Relaxed structures from a DFT study of W(CO) adsorbed on Si-terminated tetragonal WSi2(112)

They can include metastable forms and reference structures, such as a clean host or a free molecule. Learned potentials proposed many of the starting structures, and made any amorphous part.

A slab (COSi60W25), relaxed in rev-vdW-DF2 with the first 48 atoms held:
87
Lattice="12.8777 0 0 -3.2607 9.6582 0 0 0 25" pbc="T T F"
Si 3.079 3.092 6
Si 9.518 3.092 6
Si -0.154 6.311 6
Si 6.285 6.311 6
Si 3.051 9.531 6
Si 9.49 9.531 6
Si 5.51 2.3 6.67
Si 11.949 2.3 6.67
Si 2.276 5.519 6.67
Si 8.715 5.519 6.67
Si -0.957 8.739 6.67
Si 5.482 8.739 6.67
W 1.479 1.485 7.322
W 7.918 1.485 7.322
W 4.685 4.705 7.322
W 11.124 4.705 7.322
W 1.451 7.924 7.322
W 7.89 7.924 7.322
Si 3.887 0.671 7.973
Si 10.326 0.671 7.973
Si 0.654 3.89 7.973
Si 7.093 3.89 7.973
Si 3.86 7.109 7.973
Si 10.299 7.109 7.973
Si 3.085 3.098 8.643
Si 9.524 3.098 8.643
Si -0.148 6.317 8.643
Si 6.29 6.317 8.643
Si 3.057 9.537 8.643
Si 9.496 9.537 8.643
W 5.493 2.283 9.294
W 11.932 2.283 9.294
W 2.26 5.503 9.294
W 8.699 5.503 9.294
W -0.973 8.722 9.294
W 5.465 8.722 9.294
Si 1.462 1.468 9.946
Si 7.901 1.468 9.946
Si 4.668 4.688 9.946
Si 11.107 4.688 9.946
Si 1.435 7.907 9.946
Si 7.874 7.907 9.946
Si 3.893 0.676 10.616
Si 10.332 0.676 10.616
Si 0.66 3.896 10.616
Si 7.099 3.896 10.616
Si 3.866 7.115 10.616
Si 10.304 7.115 10.616
W 3.047 9.525 11.241
W 3.085 3.094 11.289
W 9.516 3.089 11.298
W -0.159 6.308 11.271
W 6.28 6.322 11.278
W 9.496 9.523 11.267
Si 5.502 2.296 11.896
Si 11.934 2.285 11.881
Si 2.273 5.514 11.875
Si 8.692 5.522 11.882
Si -0.965 8.738 11.876
Si 5.484 8.724 11.901
Si 7.9 1.466 12.541
Si 11.113 4.682 12.736
Si 1.428 7.886 12.742
Si 1.456 1.453 12.79
Si 4.679 4.671 12.784
Si 7.857 7.904 12.804
W 3.915 0.694 13.187
W 10.346 0.7 13.187
W 0.675 3.926 13.179
W 7.122 3.907 13.189
W 3.878 7.13 13.181
W 10.332 7.144 13.181
Si 3.076 3.069 13.901
Si -0.156 6.272 13.889
Si 6.284 6.284 13.902
Si 3.022 9.481 13.868
Si 9.477 9.499 13.886
Si 9.497 3.035 13.998
Si 5.627 2.228 14.445
Si 12.079 2.284 14.373
Si 2.39 5.516 14.378
Si 8.916 5.45 14.359
Si -0.751 8.657 14.378
Si 5.432 8.811 14.46
W 7.842 1.371 15.099
C 6.922 0.588 16.718
O 6.378 0.124 17.634

A slab (COSi60W25), relaxed in rev-vdW-DF2 with the first 48 atoms held:
87
Lattice="12.8777 0 0 -3.2607 9.6582 0 0 0 25" pbc="T T F"
Si 3.079 3.092 6
Si 9.518 3.092 6
Si -0.154 6.311 6
Si 6.285 6.311 6
Si 3.051 9.531 6
Si 9.49 9.531 6
Si 5.51 2.3 6.67
Si 11.949 2.3 6.67
Si 2.276 5.519 6.67
Si 8.715 5.519 6.67
Si -0.957 8.739 6.67
Si 5.482 8.739 6.67
W 1.479 1.485 7.322
W 7.918 1.485 7.322
W 4.685 4.705 7.322
W 11.124 4.705 7.322
W 1.451 7.924 7.322
W 7.89 7.924 7.322
Si 3.887 0.671 7.973
Si 10.326 0.671 7.973
Si 0.654 3.89 7.973
Si 7.093 3.89 7.973
Si 3.86 7.109 7.973
Si 10.299 7.109 7.973
Si 3.085 3.098 8.643
Si 9.524 3.098 8.643
Si -0.148 6.317 8.643
Si 6.29 6.317 8.643
Si 3.057 9.537 8.643
Si 9.496 9.537 8.643
W 5.493 2.283 9.294
W 11.932 2.283 9.294
W 2.26 5.503 9.294
W 8.699 5.503 9.294
W -0.973 8.722 9.294
W 5.465 8.722 9.294
Si 1.462 1.468 9.946
Si 7.901 1.468 9.946
Si 4.668 4.688 9.946
Si 11.107 4.688 9.946
Si 1.435 7.907 9.946
Si 7.874 7.907 9.946
Si 3.893 0.676 10.616
Si 10.332 0.676 10.616
Si 0.66 3.896 10.616
Si 7.099 3.896 10.616
Si 3.866 7.115 10.616
Si 10.304 7.115 10.616
W 9.513 3.087 11.241
W 3.085 3.084 11.267
W -0.156 6.309 11.298
W 6.291 6.313 11.288
W 3.047 9.527 11.271
W 9.486 9.542 11.278
Si 5.501 2.3 11.876
Si 11.951 2.285 11.9
Si 2.262 5.505 11.881
Si 8.708 5.515 11.896
Si -0.98 8.741 11.882
Si 5.478 8.733 11.876
Si 11.105 4.686 12.541
Si 7.894 1.447 12.742
Si 1.441 7.901 12.736
Si 1.446 1.465 12.804
Si 4.662 4.673 12.79
Si 7.885 7.89 12.784
W 3.921 0.705 13.181
W 10.344 0.691 13.181
W 0.674 3.92 13.187
W 7.121 3.913 13.187
W 3.881 7.145 13.179
W 10.328 7.126 13.19
Si 9.488 3.042 13.868
Si 3.066 3.06 13.886
Si 6.282 6.288 13.901
Si 3.05 9.491 13.889
Si 9.49 9.503 13.902
Si -0.174 6.254 13.998
Si 5.717 2.216 14.378
Si 8.832 5.447 14.447
Si 2.409 5.502 14.373
Si -0.755 8.668 14.359
Si 5.599 8.733 14.378
Si 11.899 2.371 14.458
W 11.046 4.59 15.099
C 10.143 3.776 16.712
O 9.609 3.292 17.624

A slab (COSi60W25), relaxed in rev-vdW-DF2 with the first 48 atoms held:
87
Lattice="12.8777 0 0 -3.2607 9.6582 0 0 0 25" pbc="T T F"
Si 3.079 3.092 6
Si 9.518 3.092 6
Si -0.154 6.311 6
Si 6.285 6.311 6
Si 3.051 9.531 6
Si 9.49 9.531 6
Si 5.51 2.3 6.67
Si 11.949 2.3 6.67
Si 2.276 5.519 6.67
Si 8.715 5.519 6.67
Si -0.957 8.739 6.67
Si 5.482 8.739 6.67
W 1.479 1.485 7.322
W 7.918 1.485 7.322
W 4.685 4.705 7.322
W 11.124 4.705 7.322
W 1.451 7.924 7.322
W 7.89 7.924 7.322
Si 3.887 0.671 7.973
Si 10.326 0.671 7.973
Si 0.654 3.89 7.973
Si 7.093 3.89 7.973
Si 3.86 7.109 7.973
Si 10.299 7.109 7.973
Si 3.085 3.098 8.643
Si 9.524 3.098 8.643
Si -0.148 6.317 8.643
Si 6.29 6.317 8.643
Si 3.057 9.537 8.643
Si 9.496 9.537 8.643
W 5.493 2.283 9.294
W 11.932 2.283 9.294
W 2.26 5.503 9.294
W 8.699 5.503 9.294
W -0.973 8.722 9.294
W 5.465 8.722 9.294
Si 1.462 1.468 9.946
Si 7.901 1.468 9.946
Si 4.668 4.688 9.946
Si 11.107 4.688 9.946
Si 1.435 7.907 9.946
Si 7.874 7.907 9.946
Si 3.893 0.676 10.616
Si 10.332 0.676 10.616
Si 0.66 3.896 10.616
Si 7.099 3.896 10.616
Si 3.866 7.115 10.616
Si 10.304 7.115 10.616
W 3.047 9.525 11.241
W 3.085 3.093 11.289
W 9.515 3.089 11.298
W -0.159 6.308 11.271
W 6.28 6.322 11.278
W 9.496 9.523 11.267
Si 5.503 2.295 11.898
Si 11.935 2.286 11.88
Si 2.271 5.515 11.876
Si 8.691 5.522 11.882
Si -0.966 8.739 11.876
Si 5.485 8.724 11.898
Si 7.9 1.466 12.542
Si 11.113 4.682 12.735
Si 1.429 7.886 12.741
Si 1.456 1.452 12.789
Si 4.68 4.671 12.779
Si 7.857 7.904 12.805
W 3.915 0.696 13.189
W 10.347 0.7 13.186
W 0.675 3.926 13.18
W 7.122 3.907 13.191
W 3.878 7.13 13.181
W 10.331 7.145 13.182
Si 3.076 3.065 13.902
Si -0.155 6.268 13.89
Si 6.285 6.283 13.903
Si 3.02 9.483 13.869
Si 9.478 9.497 13.887
Si 9.498 3.034 13.998
Si 12.091 2.275 14.373
Si 8.923 5.445 14.359
Si 2.413 5.496 14.377
Si -0.735 8.644 14.377
Si 5.629 2.227 14.453
Si 5.434 8.81 14.452
W 7.843 1.369 15.101
C 6.977 0.518 16.717
O 6.466 0.012 17.629

A slab (COSi60W25), relaxed in rev-vdW-DF2 with the first 48 atoms held:
87
Lattice="12.8777 0 0 -3.2607 9.6582 0 0 0 25" pbc="T T F"
Si 3.079 3.092 6
Si 9.518 3.092 6
Si -0.154 6.311 6
Si 6.285 6.311 6
Si 3.051 9.531 6
Si 9.49 9.531 6
Si 5.51 2.3 6.67
Si 11.949 2.3 6.67
Si 2.276 5.519 6.67
Si 8.715 5.519 6.67
Si -0.957 8.739 6.67
Si 5.482 8.739 6.67
W 1.479 1.485 7.322
W 7.918 1.485 7.322
W 4.685 4.705 7.322
W 11.124 4.705 7.322
W 1.451 7.924 7.322
W 7.89 7.924 7.322
Si 3.887 0.671 7.973
Si 10.326 0.671 7.973
Si 0.654 3.89 7.973
Si 7.093 3.89 7.973
Si 3.86 7.109 7.973
Si 10.299 7.109 7.973
Si 3.085 3.098 8.643
Si 9.524 3.098 8.643
Si -0.148 6.317 8.643
Si 6.29 6.317 8.643
Si 3.057 9.537 8.643
Si 9.496 9.537 8.643
W 5.493 2.283 9.294
W 11.932 2.283 9.294
W 2.26 5.503 9.294
W 8.699 5.503 9.294
W -0.973 8.722 9.294
W 5.465 8.722 9.294
Si 1.462 1.468 9.946
Si 7.901 1.468 9.946
Si 4.668 4.688 9.946
Si 11.107 4.688 9.946
Si 1.435 7.907 9.946
Si 7.874 7.907 9.946
Si 3.893 0.676 10.616
Si 10.332 0.676 10.616
Si 0.66 3.896 10.616
Si 7.099 3.896 10.616
Si 3.866 7.115 10.616
Si 10.304 7.115 10.616
W 9.512 3.087 11.239
W 3.089 3.085 11.265
W -0.163 6.304 11.319
W 6.291 6.312 11.284
W 3.045 9.526 11.271
W 9.484 9.548 11.275
Si 5.503 2.299 11.876
Si 11.946 2.293 11.907
Si 2.275 5.498 11.882
Si 8.708 5.514 11.906
Si -0.983 8.746 11.881
Si 5.482 8.732 11.876
Si 11.105 4.686 12.568
Si 1.443 7.916 12.707
Si 7.881 1.445 12.757
Si 1.446 1.478 12.797
Si 4.659 4.682 12.794
Si 7.889 7.892 12.795
W 3.915 0.701 13.177
W 10.345 0.694 13.178
W 0.68 3.922 13.178
W 7.117 3.907 13.179
W 3.879 7.143 13.178
W 10.332 7.132 13.181
Si 9.483 3.051 13.847
Si 3.06 3.085 13.885
Si 6.282 6.298 13.893
Si 3.034 9.505 13.888
Si 9.496 9.518 13.891
Si -0.194 6.261 14.06
Si 5.621 2.295 14.383
Si 2.304 5.598 14.369
Si -0.819 8.718 14.358
Si 5.55 8.782 14.378
Si 11.881 2.391 14.494
Si 8.819 5.445 14.49
W 11.085 4.657 15.109
C -0.926 5.524 16.717
O -0.41 6.044 17.622

A slab (COSi60W25), relaxed in rev-vdW-DF2 with the first 48 atoms held:
87
Lattice="12.8777 0 0 -3.2607 9.6582 0 0 0 25" pbc="T T F"
Si 3.079 3.092 6
Si 9.518 3.092 6
Si -0.154 6.311 6
Si 6.285 6.311 6
Si 3.051 9.531 6
Si 9.49 9.531 6
Si 5.51 2.3 6.67
Si 11.949 2.3 6.67
Si 2.276 5.519 6.67
Si 8.715 5.519 6.67
Si -0.957 8.739 6.67
Si 5.482 8.739 6.67
W 1.479 1.485 7.322
W 7.918 1.485 7.322
W 4.685 4.705 7.322
W 11.124 4.705 7.322
W 1.451 7.924 7.322
W 7.89 7.924 7.322
Si 3.887 0.671 7.973
Si 10.326 0.671 7.973
Si 0.654 3.89 7.973
Si 7.093 3.89 7.973
Si 3.86 7.109 7.973
Si 10.299 7.109 7.973
Si 3.085 3.098 8.643
Si 9.524 3.098 8.643
Si -0.148 6.317 8.643
Si 6.29 6.317 8.643
Si 3.057 9.537 8.643
Si 9.496 9.537 8.643
W 5.493 2.283 9.294
W 11.932 2.283 9.294
W 2.26 5.503 9.294
W 8.699 5.503 9.294
W -0.973 8.722 9.294
W 5.465 8.722 9.294
Si 1.462 1.468 9.946
Si 7.901 1.468 9.946
Si 4.668 4.688 9.946
Si 11.107 4.688 9.946
Si 1.435 7.907 9.946
Si 7.874 7.907 9.946
Si 3.893 0.676 10.616
Si 10.332 0.676 10.616
Si 0.66 3.896 10.616
Si 7.099 3.896 10.616
Si 3.866 7.115 10.616
Si 10.304 7.115 10.616
W 3.046 9.525 11.241
W 3.085 3.093 11.288
W 9.516 3.089 11.298
W -0.159 6.308 11.271
W 6.28 6.322 11.278
W 9.496 9.523 11.267
Si 5.503 2.295 11.897
Si 11.934 2.285 11.88
Si 2.272 5.514 11.875
Si 8.691 5.522 11.882
Si -0.966 8.739 11.875
Si 5.485 8.724 11.899
Si 7.9 1.467 12.541
Si 11.113 4.682 12.735
Si 1.429 7.886 12.742
Si 1.456 1.452 12.789
Si 4.68 4.67 12.781
Si 7.857 7.903 12.805
W 3.915 0.695 13.188
W 10.347 0.7 13.186
W 0.674 3.926 13.179
W 7.122 3.907 13.19
W 3.877 7.13 13.181
W 10.332 7.144 13.181
Si 3.075 3.066 13.901
Si -0.155 6.269 13.889
Si 6.284 6.283 13.903
Si 3.022 9.481 13.869
Si 9.478 9.497 13.886
Si 9.498 3.034 13.998
Si 12.086 2.278 14.372
Si 8.922 5.446 14.358
Si 2.407 5.501 14.377
Si -0.739 8.646 14.376
Si 5.629 2.227 14.45
Si 5.434 8.81 14.457
W 7.843 1.37 15.101
C 6.954 0.552 16.719
O 6.427 0.066 17.633
